Relaxed point defects in Ga2InTe3 (C2/m)

Each is one defect in a periodic cell, named by the atoms that it adds and removes. Nearby atoms may have rearranged, and its site needn't be the most stable one. Unless it was free, the lattice is the bulk crystal's, which may come from another functional.

One interstitial In atom (Ga16In9Te24, charge -3), relaxed in r2SCAN+rVV10:
49
Lattice="-8.9401 6.2317 -0.2213 -2.4857 4.1545 10.4114 8.9401 10.3862 0.2213" pbc="T T T"
Ga -2.606 2.244 0.686
Te -0.939 12.51 0.728
Ga -2.594 6.722 0.8
Ga 6.336 8.293 0.912
Ga -2.641 10.491 0.998
Te -1.178 4.317 1.564
Ga -4.831 6.037 1.702
Te -6.564 8.244 1.74
Te 2.876 10.314 1.69
Te 7.711 10.446 1.733
Te 2.2 14.282 1.84
Te 2.485 6.188 2.091
Ga -4.815 10.264 2.148
Ga 4.226 12.567 2.092
Te -0.872 8.846 2.164
Ga 4.338 8.089 2.3
In 0.437 11.528 3.178
In -2.521 12.317 3.87
In -2.241 4.2 4.19
In -2.216 16.574 4.2
Te -4.206 6.187 4.423
In -2.426 8.378 4.501
Te 4.832 12.453 4.686
Te -4.228 14.645 4.671
Te -4.464 10.299 4.783
Te -7.254 8.306 5.599
Te 1.675 14.398 5.702
Te 1.527 6.261 5.936
In -0.108 16.547 5.965
In -0.291 4.091 6.145
Te 1.467 10.408 6.125
In -0.672 12.541 6.188
In -0.404 8.312 6.364
Ga -6.632 8.268 8.216
Ga 2.324 14.468 8.239
Ga -6.671 12.303 8.28
Te -4.943 6.189 8.449
Te -4.947 10.278 8.459
Te -10.256 10.268 8.607
Ga 2.311 10.255 8.633
Te -1.221 16.488 8.555
Te 3.956 12.422 8.666
Te -5.02 14.332 8.682
Te -1.281 8.245 9.054
Te -1.357 12.359 9.132
Ga -8.747 12.343 9.548
Ga 0.257 14.441 9.47
Ga 0.176 18.55 9.629
Ga 0.221 10.349 9.872

One interstitial In atom (Ga16In9Te24, charge +2, atomic moments summing to 0.6 μB), relaxed in r2SCAN+rVV10:
49
Lattice="-8.9401 6.2317 -0.2213 -2.4857 4.1545 10.4114 8.9401 10.3862 0.2213" pbc="T T T"
Ga -2.616 2.089 0.701
Ga -2.78 6.131 0.7
Ga -2.785 10.362 0.761
Ga 6.251 8.429 0.922
Te -1.183 4.182 1.571
Te -1.311 8.259 1.619
Te -1.294 12.494 1.566
Te -6.551 8.336 1.671
Te 2.733 10.447 1.744
Te 7.779 10.416 1.8
Te 2.434 14.573 1.846
Te 2.415 6.287 1.94
Ga -4.861 6.288 1.973
Ga -4.886 10.407 1.988
Ga 4.2 8.231 2.228
Ga 4.242 12.642 2.181
In 0.181 10.376 3.293
In -2.235 16.669 4.236
In -2.226 4.192 4.252
In -2.322 8.308 4.331
In -2.289 12.46 4.294
Te -4.197 6.21 4.547
Te -4.211 10.403 4.566
Te -4.135 14.584 4.576
Te 4.796 12.498 4.764
Te -7.285 8.288 5.607
Te 1.624 14.501 5.793
Te 1.644 6.237 5.872
Te 1.681 10.345 6.025
In -0.25 16.607 6.137
In -0.235 4.135 6.163
In -0.282 8.264 6.244
In -0.258 12.429 6.212
Ga -6.63 8.259 8.185
Ga -6.625 12.428 8.235
Ga 2.354 14.509 8.353
Te -4.928 6.194 8.478
Te -4.956 10.34 8.499
Ga 2.39 10.336 8.631
Te -10.232 10.376 8.598
Te -4.897 14.483 8.562
Te 4.042 12.461 8.731
Te -1.323 16.605 8.801
Te -1.315 8.304 8.888
Te -1.313 12.423 8.865
Ga -8.738 12.458 9.443
Ga 0.197 14.542 9.491
Ga 0.197 18.687 9.615
Ga 0.199 10.372 9.706

One interstitial In atom (Ga16In9Te24, charge -2, atomic moments summing to 0.6 μB), loosely relaxed in r2SCAN+rVV10:
49
Lattice="-8.9401 6.2317 -0.2213 -2.4857 4.1545 10.4114 8.9401 10.3862 0.2213" pbc="T T T"
Ga -2.662 2.158 0.75
Ga -2.866 6.182 0.733
Ga -2.734 10.328 0.765
Ga 6.305 8.326 0.969
Te -1.17 12.417 1.449
Te -1.324 8.188 1.539
Te -1.212 4.241 1.601
Te -6.554 8.328 1.737
Te 2.722 10.412 1.8
Te 7.733 10.437 1.805
Te 2.32 14.481 1.838
Te 2.518 6.232 1.943
Ga -4.961 6.2 1.982
Ga -4.78 10.348 2.064
Ga 4.257 8.219 2.23
Ga 4.199 12.604 2.207
In 0.149 10.135 3.605
In -2.303 4.258 4.264
In -2.025 12.362 4.264
In -2.248 16.62 4.26
In -2.182 7.852 4.386
Te -4.489 6.097 4.554
Te -3.997 10.279 4.564
Te -4.015 14.43 4.563
Te 4.821 12.495 4.788
Te -7.384 8.45 5.62
Te 2.359 10.402 5.787
Te 1.599 14.458 5.826
Te 1.482 6.536 5.972
In -0.203 16.615 6.101
In -0.321 4.405 6.174
In -0.446 8.92 6.405
In -0.134 12.057 6.372
Ga -6.7 8.341 8.18
Ga -6.725 12.531 8.252
Ga 2.293 10.357 8.417
Ga 2.301 14.532 8.378
Te -4.995 6.264 8.509
Te -5.061 10.41 8.511
Te -10.273 10.421 8.646
Te -4.949 14.517 8.573
Te 3.983 12.489 8.772
Te -1.317 16.61 8.75
Te -1.403 12.501 9.03
Te -1.483 8.311 9.085
Ga -8.813 12.531 9.511
Ga 0.186 14.54 9.549
Ga 0.143 18.699 9.623
Ga 0.14 10.384 9.663

One interstitial In atom (Ga16In9Te24, charge -4, atomic moments summing to 0.5 μB), relaxed in r2SCAN+rVV10:
49
Lattice="-8.9401 6.2317 -0.2213 -2.4857 4.1545 10.4114 8.9401 10.3862 0.2213" pbc="T T T"
Ga -2.589 2.254 0.68
Te -0.744 12.602 0.747
Ga -2.702 6.85 0.804
Ga 6.402 8.3 0.892
Ga -2.746 10.784 1.158
Te -1.27 4.415 1.556
Te 2.968 10.178 1.628
Te 7.762 10.472 1.699
Ga -4.905 6.072 1.763
Te -6.832 8.112 1.774
Te 2.281 14.257 1.814
Te 2.307 6.14 2.145
Te -0.977 8.898 2.123
Ga -4.984 10.134 2.129
Ga 4.249 12.462 2.078
Ga 4.412 7.789 2.264
In 0.524 11.433 3.19
In -2.493 12.217 3.763
In -2.261 4.213 4.197
In -2.143 16.505 4.174
Te -4.218 6.21 4.472
In -2.435 8.403 4.496
Te -4.151 14.572 4.617
Te 4.893 12.387 4.672
Te -4.465 10.333 4.793
Te -7.223 8.348 5.591
Te 1.863 14.463 5.613
In -0.02 16.523 5.936
Te 1.523 6.328 6.006
In -0.267 4.133 6.123
In -0.657 12.75 6.102
Te 1.43 10.484 6.183
In -0.426 8.378 6.376
Ga -6.585 8.275 8.195
Ga 2.349 14.426 8.185
Te -4.926 6.172 8.448
Ga -6.687 12.352 8.363
Te -4.947 10.32 8.501
Te -1.161 16.47 8.522
Te -10.242 10.23 8.574
Te 3.989 12.39 8.644
Ga 2.265 10.281 8.704
Te -5.066 14.393 8.801
Te -1.305 8.226 9.07
Te -1.417 12.341 9.089
Ga 0.262 14.371 9.411
Ga -8.796 12.316 9.608
Ga 0.223 18.537 9.596
Ga 0.15 10.358 9.937

One interstitial Ga atom (Ga17In8Te24, charge +3), relaxed in r2SCAN+rVV10:
49
Lattice="-8.9401 6.2317 -0.2213 -2.4857 4.1545 10.4114 8.9401 10.3862 0.2213" pbc="T T T"
Ga 0.06 10.385 0.097
Ga -2.612 2.076 0.7
Ga -2.72 6.205 0.743
Ga 6.24 8.343 0.921
Ga -3.013 10.389 0.853
Te -1.187 4.187 1.582
Te -1.344 8.378 1.625
Te -1.348 12.433 1.64
Te -6.623 8.31 1.715
Te 2.586 10.442 1.754
Te 7.76 10.375 1.784
Te 2.31 6.323 1.924
Te 2.51 14.6 1.875
Ga -4.823 6.335 2.005
Ga -5.065 10.434 2.108
Ga 4.136 8.257 2.184
Ga 4.22 12.58 2.161
In -2.234 4.198 4.249
In -2.275 16.631 4.206
In -2.31 8.37 4.397
In -2.351 12.47 4.379
Te -4.161 6.248 4.577
Te -4.195 14.584 4.567
Te -4.249 10.408 4.653
Te 4.814 12.487 4.752
Te -7.279 8.289 5.604
Te 1.747 14.518 5.744
Te 1.701 10.345 5.843
Te 1.638 6.215 5.877
In -0.191 16.555 6.025
In -0.144 12.451 6.053
In -0.247 4.119 6.163
In -0.219 8.299 6.206
Ga -6.61 8.211 8.176
Ga -6.695 12.377 8.247
Ga 2.584 14.493 8.281
Ga 2.327 10.404 8.449
Te -4.805 6.233 8.468
Te -5.003 10.333 8.526
Te -10.236 10.355 8.603
Te -5.034 14.483 8.645
Te 4.137 12.368 8.705
Te -1.306 8.328 8.849
Te -1.155 12.495 8.789
Te -1.163 16.54 8.8
Ga -8.713 8.325 9.434
Ga -8.807 12.47 9.48
Ga 0.53 14.535 9.528
Ga 0.221 10.362 9.704

One interstitial Ga atom (Ga17In8Te24, charge -1), loosely relaxed in r2SCAN+rVV10:
49
Lattice="-8.9401 6.2317 -0.2213 -2.4857 4.1545 10.4114 8.9401 10.3862 0.2213" pbc="T T T"
Ga -2.802 6.212 0.735
Ga -2.707 10.338 0.714
Ga -2.696 2.118 0.794
Ga 6.253 8.346 0.988
Te -1.178 8.241 1.359
Te -1.214 12.464 1.519
Te -1.246 4.206 1.635
Te -6.544 8.312 1.754
Te 2.541 10.391 1.834
Te 7.731 10.423 1.84
Te 2.522 6.217 1.928
Te 2.376 14.524 1.863
Ga -4.891 6.231 2.014
Ga -4.766 10.32 2.011
Ga 4.182 8.274 2.233
Ga 4.14 12.54 2.222
Ga -0.096 10.083 3.828
In -2.001 7.753 4.212
In -2.137 12.319 4.241
In -2.343 4.187 4.282
In -2.269 16.603 4.285
Te -3.919 10.155 4.502
Te -4.412 6.143 4.6
Te -4.067 14.419 4.583
Te 4.753 12.439 4.813
Te -7.361 8.475 5.643
Te 2.089 10.536 5.811
Te 1.745 14.629 5.815
Te 1.439 6.536 5.993
In -0.07 12.435 6.136
In -0.21 16.674 6.116
In -0.346 4.377 6.18
In -0.476 8.853 6.445
Ga -6.685 8.328 8.206
Ga -6.711 12.535 8.265
Ga 2.336 14.55 8.414
Ga 2.321 10.328 8.46
Te -5.057 10.41 8.506
Te -4.903 14.527 8.504
Te -4.967 6.261 8.557
Te -10.265 10.404 8.659
Te -1.233 12.407 8.76
Te 3.982 12.467 8.783
Te -1.304 16.595 8.775
Te -1.5 8.281 9.123
Ga -8.8 12.509 9.529
Ga 0.208 14.531 9.581
Ga 0.159 18.696 9.643
Ga 0.176 10.305 9.67

One interstitial Ga atom (Ga17In8Te24, charge -3), loosely relaxed in r2SCAN+rVV10:
49
Lattice="-8.9401 6.2317 -0.2213 -2.4857 4.1545 10.4114 8.9401 10.3862 0.2213" pbc="T T T"
Ga -2.679 2.143 0.749
Ga -2.81 6.231 0.777
Ga -2.802 10.422 0.781
Ga 6.243 8.219 0.881
Te -1.132 12.433 1.461
Te -1.205 4.216 1.609
Te -1.36 8.286 1.601
Te 7.687 10.381 1.717
Te -6.535 8.335 1.785
Te 2.652 10.362 1.76
Te 2.366 14.491 1.831
Ga -4.912 6.216 2.013
Te 2.383 6.258 2.126
Ga -4.818 10.433 2.143
Ga 4.227 8.185 2.241
Ga 4.165 12.526 2.178
Ga 0.186 10.139 3.872
In -2.16 16.606 4.204
In -2.329 4.167 4.262
In -1.786 12.232 4.333
In -2.134 8.007 4.429
Te -3.778 14.322 4.548
Te -4.373 6.149 4.589
Te -3.96 10.336 4.644
Te 4.796 12.394 4.756
Te 2.482 10.136 5.299
Te -7.323 8.495 5.646
Te 1.746 14.512 5.728
Te 1.488 6.478 6.021
In -0.103 16.63 6.04
In -0.354 4.378 6.18
In -0.27 8.857 6.503
In 0.107 12.093 6.56
Ga 1.88 10.615 8.063
Ga -6.661 8.373 8.209
Ga -6.772 12.572 8.323
Ga 2.287 14.498 8.325
Te -5.024 6.255 8.518
Te -5.054 10.469 8.557
Te -5.225 14.701 8.568
Te -10.299 10.386 8.655
Te 3.953 12.447 8.674
Te -1.257 16.605 8.673
Te -1.613 12.538 9.019
Te -1.579 8.272 9.09
Ga -8.88 12.525 9.544
Ga 0.147 14.454 9.498
Ga 0.162 18.695 9.606
Ga 0.006 10.436 9.773

One interstitial Ga atom (Ga17In8Te24, charge +2, atomic moments summing to 0.6 μB), relaxed in r2SCAN+rVV10:
49
Lattice="-8.9401 6.2317 -0.2213 -2.4857 4.1545 10.4114 8.9401 10.3862 0.2213" pbc="T T T"
Ga 0.031 10.383 0.057
Ga -2.622 2.087 0.697
Ga -2.763 6.195 0.754
Ga 6.22 8.35 0.918
Ga -3.003 10.384 0.851
Te -1.192 4.195 1.581
Te -1.37 12.447 1.637
Te -6.636 8.303 1.712
Te -1.381 8.352 1.652
Te 2.559 10.449 1.775
Te 7.753 10.379 1.767
Te 2.323 6.33 1.919
Te 2.443 14.559 1.866
Ga -4.873 6.286 1.983
Ga -5.064 10.426 2.094
Ga 4.208 12.573 2.145
Ga 4.128 8.291 2.181
In -2.235 4.19 4.249
In -2.234 16.632 4.208
In -2.34 8.358 4.386
In -2.342 12.477 4.364
Te -4.181 6.228 4.554
Te -4.259 10.419 4.637
Te -4.18 14.596 4.555
Te 4.821 12.472 4.735
Te -7.251 8.306 5.631
Te 1.758 14.506 5.768
Te 1.634 6.228 5.893
Te 1.689 10.331 5.854
In -0.16 16.568 6.036
In -0.153 12.445 6.061
In -0.246 4.122 6.16
In -0.257 8.295 6.202
Ga -6.556 8.257 8.202
Ga -6.681 12.374 8.261
Ga 2.578 14.501 8.305
Te -4.791 6.238 8.47
Te -4.932 10.369 8.542
Ga 2.333 10.389 8.45
Te -10.231 10.349 8.603
Te -5.02 14.482 8.633
Te 4.13 12.365 8.709
Te -1.126 12.481 8.787
Te -1.123 16.574 8.771
Te -1.297 8.318 8.865
Ga -8.667 8.342 9.431
Ga -8.794 12.455 9.484
Ga 0.516 14.546 9.545
Ga 0.238 10.351 9.708

One interstitial Ga atom (Ga17In8Te24, charge -2, atomic moments summing to 0.6 μB), loosely relaxed in r2SCAN+rVV10:
49
Lattice="-8.9401 6.2317 -0.2213 -2.4857 4.1545 10.4114 8.9401 10.3862 0.2213" pbc="T T T"
Ga -2.68 2.137 0.77
Ga -2.814 6.229 0.752
Ga -2.693 10.352 0.764
Ga 6.295 8.287 0.957
Te -1.135 12.436 1.471
Te -1.219 4.227 1.6
Te -1.264 8.232 1.577
Te -6.528 8.352 1.735
Te 2.621 10.397 1.843
Te 7.736 10.42 1.788
Te 2.362 14.503 1.847
Te 2.529 6.238 1.908
Ga -4.921 6.226 1.993
Ga -4.753 10.378 2.042
Ga 4.242 8.252 2.23
Ga 4.173 12.555 2.223
Ga 0.092 10.144 3.874
In -2.314 4.243 4.257
In -1.942 12.315 4.274
In -2.218 16.613 4.253
In -2.193 7.91 4.375
Te -4.466 6.115 4.574
Te -3.988 10.304 4.557
Te -3.945 14.389 4.558
Te 4.829 12.473 4.799
Te -7.362 8.459 5.636
Te 2.392 10.333 5.601
Te 1.661 14.478 5.817
Te 1.46 6.543 5.974
In -0.173 16.612 6.098
In -0.329 4.392 6.165
In -0.422 8.878 6.427
In -0.041 12.069 6.424
Ga -6.691 8.337 8.201
Ga 2.179 10.375 8.268
Ga -6.74 12.555 8.258
Ga 2.274 14.508 8.389
Te -5.018 6.243 8.531
Te -5.074 10.435 8.52
Te -10.281 10.409 8.638
Te -5.002 14.559 8.551
Te 3.935 12.446 8.741
Te -1.297 16.606 8.741
Te -1.488 12.51 9.001
Te -1.546 8.298 9.052
Ga -8.839 12.535 9.502
Ga 0.069 10.397 9.604
Ga 0.156 14.507 9.581
Ga 0.146 18.7 9.627

One interstitial Ga atom (Ga17In8Te24, charge -4, atomic moments summing to 0.6 μB), loosely relaxed in r2SCAN+rVV10:
49
Lattice="-8.9401 6.2317 -0.2213 -2.4857 4.1545 10.4114 8.9401 10.3862 0.2213" pbc="T T T"
Ga -2.693 2.132 0.708
Ga -2.819 6.225 0.79
Ga 6.194 8.195 0.84
Ga -2.821 10.408 0.776
Te -1.159 12.43 1.38
Te -1.212 4.191 1.595
Te -1.381 8.269 1.651
Te 2.621 10.35 1.745
Te 7.647 10.362 1.694
Te -6.532 8.322 1.797
Te 2.331 14.455 1.816
Ga -4.931 6.177 2.014
Ga 4.152 12.497 2.15
Ga 4.198 8.169 2.247
Ga -4.83 10.443 2.165
Te 2.347 6.248 2.25
Ga 0.161 10.124 3.872
In -2.167 16.626 4.186
In -2.323 4.158 4.252
In -1.729 12.262 4.3
In -2.132 8.032 4.49
Te -3.767 14.338 4.533
Te -4.36 6.148 4.583
Te -3.95 10.366 4.656
Te 4.775 12.405 4.735
Te 2.474 10.187 5.24
Te -7.318 8.515 5.635
Te 1.722 14.535 5.69
Te 1.512 6.5 6.033
In -0.107 16.653 6.018
In -0.344 4.409 6.167
In -0.248 8.894 6.549
In 0.12 12.047 6.598
Ga 1.934 10.541 8.078
Ga -6.66 8.37 8.198
Ga -6.77 12.588 8.335
Ga 2.289 14.491 8.285
Te -5.006 6.262 8.476
Te -10.288 10.405 8.646
Te -5.069 10.468 8.566
Te 3.985 12.46 8.649
Te -5.14 14.643 8.581
Te -1.25 16.61 8.653
Te -1.577 8.308 9.141
Te -1.611 12.535 9.093
Ga 0.156 14.451 9.488
Ga -8.882 12.552 9.555
Ga 0.159 18.698 9.598
Ga 0.078 10.454 9.87

One interstitial Te atom (Ga16In8Te25, charge +4), loosely relaxed in r2SCAN+rVV10:
49
Lattice="-8.9401 6.2317 -0.2213 -2.4857 4.1545 10.4114 8.9401 10.3862 0.2213" pbc="T T T"
Ga 6.956 8.767 0.528
Ga -2.096 2.297 0.641
Ga -2.612 6.068 0.618
Te 4.211 10.115 0.603
Ga -3.145 10.396 0.554
Te -0.831 4.389 1.621
Te -1.552 8.506 1.644
Te -2.12 12.747 1.605
Te -6.521 8.189 1.653
Te -0.74 16.804 1.654
Te 2.31 6.279 1.88
Te 2.696 14.444 1.868
Ga -4.68 6.263 1.979
Ga -5.082 10.364 2.007
Ga 4.7 12.706 1.965
Ga 4.411 7.794 2.203
Te 0.71 10.03 2.184
In -2.084 4.214 4.25
In -2.1 16.643 4.263
Te -4.082 6.2 4.535
In -2.323 8.407 4.463
Te -4.301 10.428 4.556
Te 4.939 12.472 4.561
In -2.447 12.571 4.564
Te 4.694 8.542 4.688
Te -7.208 8.201 5.633
Te 1.729 6.236 5.819
Te 1.671 10.461 5.89
In -0.098 4.097 6.142
In -0.154 8.301 6.172
Te 1.637 14.537 6.154
In -0.257 12.45 6.258
In -0.247 16.612 6.308
Ga -6.487 8.197 8.19
Ga -6.562 12.392 8.174
Te -4.553 6.282 8.418
Te -4.849 10.328 8.431
Te 4.353 12.369 8.422
Ga 2.374 10.446 8.451
Te -4.933 14.547 8.467
Ga 2.839 14.544 8.463
Te -10.082 10.286 8.578
Te -1.163 8.261 8.841
Te -1.534 12.244 8.812
Te -1.354 16.627 8.953
Ga -8.582 8.243 9.43
Ga -8.644 12.4 9.426
Ga 0.235 10.384 9.661
Ga -0.859 14.357 10.166

One interstitial Te atom (Ga16In8Te25, charge -2), loosely relaxed in r2SCAN+rVV10:
49
Lattice="-8.9401 6.2317 -0.2213 -2.4857 4.1545 10.4114 8.9401 10.3862 0.2213" pbc="T T T"
Ga -2.629 2.082 0.671
Ga 6.316 8.237 0.712
Ga -2.691 6.237 0.811
Ga -2.718 10.382 0.765
Te -1.052 12.424 1.224
Te -1.172 4.167 1.579
Te 7.804 10.362 1.585
Te -6.471 8.279 1.702
Te -1.273 8.316 1.749
Te 2.566 10.367 1.8
Te 2.478 14.469 1.779
Ga 4.209 8.238 1.934
Ga -4.826 6.179 1.968
Te 2.414 6.216 2.075
Ga -4.795 10.414 2.053
Ga 4.218 12.431 2.122
In -1.518 11.907 4.129
Te -3.565 14.248 4.079
In -2.009 16.614 4.086
In -2.232 4.022 4.264
In -2.427 8.19 4.362
Te -4.252 6.069 4.548
Te -4.118 10.446 4.601
Te 4.836 12.279 4.701
Te 3.11 9.483 5.32
Te -7.073 8.54 5.58
Te 1.687 14.525 5.703
Te 1.632 6.509 5.893
In 0.026 16.804 5.964
In -0.181 4.328 6.094
In -0.496 8.365 6.319
Te 0.839 10.856 6.296
In -1.243 13.729 6.444
Ga -6.524 8.352 8.173
Ga -6.667 12.492 8.239
Ga 2.334 14.485 8.261
Te -4.91 6.221 8.444
Te 4.047 12.425 8.499
Te -5.021 14.551 8.542
Te -10.198 10.35 8.554
Ga 2.219 10.424 8.557
Te -4.907 10.461 8.583
Te -1.135 16.611 8.595
Te -1.362 8.277 9.023
Te -1.412 12.465 9.172
Ga -8.659 8.297 9.332
Ga -8.76 12.431 9.475
Ga 0.28 14.505 9.584
Ga 0.148 10.395 9.86

One interstitial Te atom (Ga16In8Te25, charge -4), loosely relaxed in r2SCAN+rVV10:
49
Lattice="-8.9401 6.2317 -0.2213 -2.4857 4.1545 10.4114 8.9401 10.3862 0.2213" pbc="T T T"
Ga 5.413 9.05 0.432
Ga -2.698 2.117 0.636
Ga -2.64 6.393 0.763
Ga -3.062 10.222 0.753
Te -2.357 12.709 1.3
Te -1.182 4.213 1.476
Te -6.735 8.075 1.62
Te -1.19 8.494 1.633
Te 7.538 10.324 1.682
Ga -4.826 6.141 1.829
Te 0.345 11.67 1.761
Te 2.433 14.461 1.752
Te 2.325 6.077 2.056
Ga -5.107 10.144 2.07
Ga 4.21 12.473 2.183
Te 2.755 10.279 2.307
Ga 4.326 7.946 2.496
In -2.134 4.232 4.164
In -1.876 12.177 4.186
In -2.273 8.355 4.272
In -2.108 16.558 4.272
Te -4.131 6.225 4.444
Te -4.247 10.371 4.549
Te 4.983 12.508 4.723
Te -3.915 14.493 4.84
Te 1.969 14.716 5.278
Te -7.102 8.442 5.547
Te 1.67 6.448 5.887
In -0.107 4.249 6.04
Te 1.457 10.733 6.054
In -0.001 16.613 6.097
In -0.285 8.564 6.195
In -0.431 13.142 6.491
Ga 2.374 14.404 7.895
Ga -6.466 8.331 8.137
Ga -6.604 12.445 8.225
Te -4.874 6.201 8.416
Te -10.146 10.279 8.464
Te -4.829 10.438 8.499
Ga 2.411 10.485 8.505
Te 4.215 12.446 8.488
Te -4.975 14.498 8.588
Te -0.896 16.368 8.83
Te -1.17 8.331 8.908
Ga -8.588 8.211 9.32
Ga -8.737 12.386 9.421
Te -1.189 12.466 9.352
Ga 0.362 10.423 9.869
Ga 0.758 14.288 9.857

One interstitial Te atom (Ga16In8Te25, charge +1, atomic moments summing to 0.6 μB), relaxed in r2SCAN+rVV10:
49
Lattice="-8.9401 6.2317 -0.2213 -2.4857 4.1545 10.4114 8.9401 10.3862 0.2213" pbc="T T T"
Ga -2.567 2.014 0.746
Ga -2.621 6.21 0.74
Ga -2.89 10.165 0.685
Ga 6.153 8.353 0.967
Te -1.527 12.34 1.498
Te -1.176 4.147 1.598
Te -1.173 8.309 1.567
Te -6.616 8.285 1.685
Te 2.881 14.555 1.735
Te 7.805 10.328 1.788
Te 2.409 6.255 1.891
Te 2.376 10.421 1.938
Ga -4.695 6.471 2.012
Ga -4.931 10.367 1.996
Ga 4.059 8.352 2.192
Ga 4.282 12.28 2.178
Te 0.665 13.695 3.188
In -2.176 16.581 4.236
In -2.242 4.149 4.252
In -2.187 8.333 4.262
In -2.307 12.47 4.269
Te -4.164 14.569 4.547
Te -4.112 6.255 4.578
Te -4.163 10.355 4.554
Te 4.833 12.431 4.766
Te -7.266 8.278 5.642
Te 1.67 6.193 5.862
Te 1.678 10.378 5.887
In -0.238 4.124 6.138
Te 1.743 14.555 6.092
In -0.205 8.286 6.176
In -0.206 12.457 6.179
In -0.227 16.568 6.188
Ga -6.547 8.242 8.205
Ga -6.641 12.379 8.225
Te -4.856 6.197 8.539
Te -4.914 10.332 8.522
Ga 2.334 10.333 8.469
Te -4.961 14.449 8.503
Te -10.261 10.345 8.58
Ga 2.393 14.512 8.649
Te -1.276 8.276 8.832
Te -1.279 12.444 8.844
Te 4.033 12.401 8.775
Te -1.316 16.565 8.856
Ga -8.754 12.422 9.445
Ga 0.192 18.665 9.469
Ga 0.218 10.369 9.664
Ga 0.209 14.523 9.721

One interstitial Te atom (Ga16In8Te25, charge -1, atomic moments summing to 0.6 μB), loosely relaxed in r2SCAN+rVV10:
49
Lattice="-8.9401 6.2317 -0.2213 -2.4857 4.1545 10.4114 8.9401 10.3862 0.2213" pbc="T T T"
Ga -2.619 2.086 0.681
Ga -2.699 6.226 0.799
Ga 6.346 8.236 0.751
Ga -2.685 10.337 0.774
Te -1.03 12.395 1.316
Te -1.166 4.173 1.575
Te 7.833 10.366 1.582
Te -6.471 8.306 1.709
Te -1.239 8.283 1.737
Te 2.475 14.473 1.784
Te 2.58 10.384 1.854
Ga -4.838 6.188 1.955
Te 2.482 6.245 1.981
Ga 4.244 8.276 1.962
Ga -4.772 10.409 2.026
Ga 4.233 12.456 2.143
In -1.692 12.017 4.105
In -1.987 16.647 4.072
Te -3.629 14.337 4.159
In -2.211 4.07 4.258
In -2.419 8.123 4.327
Te -4.288 6.057 4.543
Te -4.058 10.429 4.592
Te 4.886 12.325 4.721
Te 3.048 9.551 5.366
Te -7.099 8.511 5.594
Te 1.73 14.506 5.763
Te 1.637 6.486 5.904
In 0.023 16.765 5.974
In -0.179 4.313 6.109
Te 0.633 10.829 6.118
In -0.547 8.26 6.319
In -1.034 13.54 6.434
Ga -6.529 8.345 8.181
Ga -6.664 12.499 8.256
Ga 2.356 14.496 8.337
Ga 2.2 10.394 8.395
Te -4.901 6.223 8.455
Te 4.022 12.392 8.523
Te -10.202 10.359 8.561
Te -4.919 10.46 8.572
Te -5.004 14.551 8.565
Te -1.139 16.618 8.609
Te -1.399 8.275 9.013
Te -1.428 12.526 9.16
Ga -8.662 8.313 9.34
Ga -8.766 12.446 9.48
Ga 0.284 14.549 9.634
Ga 0.133 10.404 9.736

One interstitial Te atom (Ga16In8Te25, charge -3, atomic moments summing to 0.5 μB), loosely relaxed in r2SCAN+rVV10:
49
Lattice="-8.9401 6.2317 -0.2213 -2.4857 4.1545 10.4114 8.9401 10.3862 0.2213" pbc="T T T"
Ga 5.488 9.23 0.442
Ga -2.662 2.127 0.659
Ga -3.009 10.255 0.738
Ga -2.662 6.383 0.756
Te -2.293 12.744 1.305
Te -1.181 4.242 1.507
Te -6.721 8.142 1.629
Te -1.188 8.48 1.606
Ga -4.846 6.168 1.842
Te 7.621 10.387 1.776
Te 2.418 14.48 1.798
Te 2.338 6.141 1.964
Ga -5.081 10.2 2.01
Te 0.314 11.64 2.032
Te 2.775 10.275 2.211
Ga 4.212 12.5 2.172
Ga 4.363 7.968 2.381
In -2.163 4.223 4.183
In -2.146 12.309 4.196
In -2.265 8.354 4.251
In -2.191 16.613 4.302
Te -4.14 6.231 4.454
Te -4.265 10.34 4.539
Te 4.902 12.539 4.73
Te -4.019 14.528 4.79
Te 1.67 14.624 5.428
Te -7.189 8.35 5.61
Te 1.672 6.319 5.869
Te 1.667 10.476 5.944
In -0.169 4.183 6.09
In -0.246 8.424 6.155
In -0.245 12.611 6.228
In -0.179 16.643 6.214
Ga 2.466 14.525 7.994
Ga -6.478 8.309 8.186
Ga -6.597 12.448 8.225
Te -4.766 6.266 8.439
Te -10.168 10.301 8.526
Te -4.856 10.426 8.497
Ga 2.483 10.448 8.487
Te 4.218 12.471 8.5
Te -4.907 14.476 8.573
Te -1.163 8.349 8.861
Te -0.985 16.423 8.957
Te -1.015 12.531 9.078
Ga -8.603 8.251 9.377
Ga -8.731 12.411 9.426
Ga 0.4 10.415 9.78
Ga 0.791 14.437 9.848

In in place of one Ga atom (Ga15In9Te24, charge -2), relaxed in r2SCAN+rVV10:
48
Lattice="-8.9401 6.2317 -0.2213 -2.4857 4.1545 10.4114 8.9401 10.3862 0.2213" pbc="T T T"
Ga -2.769 2.122 0.747
Ga -2.775 6.298 0.691
Ga -2.667 10.393 0.703
Ga 6.237 8.345 0.976
Te -1.271 4.201 1.535
Te -1.19 8.327 1.595
Te -1.211 12.517 1.609
Te 7.711 10.46 1.793
Te 2.482 6.235 1.882
Ga -4.799 10.363 1.94
Te 2.41 10.412 1.9
Te 2.414 14.647 1.894
Ga -4.854 6.364 2.008
Te -6.578 8.416 1.984
Ga 4.115 8.341 2.17
Ga 4.059 12.537 2.167
In -2.233 4.161 4.209
In -2.16 8.312 4.308
In -2.202 12.488 4.289
In -2.249 16.672 4.259
Te -4.075 10.398 4.529
Te -4.134 14.554 4.53
Te -4.088 6.238 4.61
Te 4.751 12.491 4.747
Te -7.269 8.271 5.727
Te 1.677 6.129 5.756
Te 1.69 10.299 5.904
Te 1.628 14.515 5.901
In -0.254 4.09 6.104
In -0.209 12.371 6.2
In -0.271 16.608 6.206
In -0.199 8.177 6.264
Ga -6.41 12.587 8.187
Ga -6.647 8.473 8.312
Te -1.682 3.831 8.532
Te -5.038 6.25 8.541
Te -4.725 10.314 8.504
Ga 2.427 10.294 8.491
Ga 2.294 14.525 8.493
Te -4.584 14.663 8.518
Te 3.977 12.448 8.747
Te -1.102 8.031 8.92
Te -1.215 12.288 8.866
Te -1.299 16.51 8.86
Ga 0.107 18.751 9.622
Ga 0.291 10.153 9.66
In -8.392 11.607 9.651
Ga 0.173 14.451 9.667
